Relaxed surfaces of LaCoAl2 (Cmcm)

Miller indices refer to the conventional cell with roughly a = 4.1 Å, b = 10.8 Å, c = 6.8 Å. A slab's termination, or an adsorbate's site, needn't be the most stable one. Unless it was free, the lattice is the bulk crystal's, which may come from another functional.

A (010) slab with N added as an adsorbate (16 Al, 8 Co, 8 La and 1 N atoms), relaxed in RPBE with the first 18 atoms held:
33
Lattice="4.2181 7.2537 0 -4.2181 7.2537 0 0 0 24.9825" pbc="T T F"
La 0 1.813 6.614
La 0 9.067 6.614
Al -2.109 4.125 7.795
Al 2.109 4.125 7.795
Al -2.109 6.756 7.795
Al 2.109 6.756 7.795
Co 0 5.44 8.23
Co 0 12.694 8.23
Co -2.109 9.067 8.581
Co 2.109 9.067 8.581
Al 0 0.403 9.416
Al 0 3.224 9.416
Al 0 7.657 9.416
Al 0 10.478 9.416
La -2.109 5.44 10.744
La 2.109 5.44 10.744
La -2.109 9.067 11.738
La 2.109 9.067 11.738
Al 0.007 6.878 13.025
Al -0.007 14.132 13.025
Al 0.015 4.053 13.058
Al -0.014 11.307 13.057
Co -2.109 5.445 13.331
Co 2.109 5.474 13.578
Co -0.003 1.832 14.201
Co 0.003 9.085 14.201
Al 2.109 7.739 14.63
Al 2.109 10.443 14.631
Al -2.109 10.472 14.64
Al -2.109 7.769 14.76
La -0.161 5.594 15.965
La 0.16 12.848 15.964
N -2.11 6.587 16.257

A (010) slab (16 Al, 8 Co and 8 La atoms), relaxed in RPBE with the first 18 atoms held:
32
Lattice="4.2181 7.2537 0 -4.2181 7.2537 0 0 0 24.9825" pbc="T T F"
La 0 1.813 6.614
La 0 9.067 6.614
Al -2.109 4.125 7.795
Al 2.109 4.125 7.795
Al -2.109 6.756 7.795
Al 2.109 6.756 7.795
Co 0 5.44 8.23
Co 0 12.694 8.23
Co -2.109 9.067 8.581
Co 2.109 9.067 8.581
Al 0 0.403 9.416
Al 0 3.224 9.416
Al 0 7.657 9.416
Al 0 10.478 9.416
La -2.109 5.44 10.744
La 2.109 5.44 10.744
La -2.109 9.067 11.738
La 2.109 9.067 11.738
Al 0 4.031 13.069
Al 0 6.849 13.069
Al 0 11.285 13.069
Al 0 14.102 13.069
Co -2.109 5.44 13.905
Co 2.109 5.44 13.902
Co 0 1.813 14.242
Co 0 9.067 14.242
Al -2.109 7.747 14.697
Al 2.109 7.747 14.696
Al -2.109 10.386 14.696
Al 2.109 10.386 14.696
La -0.001 5.44 15.878
La 0 12.693 15.877
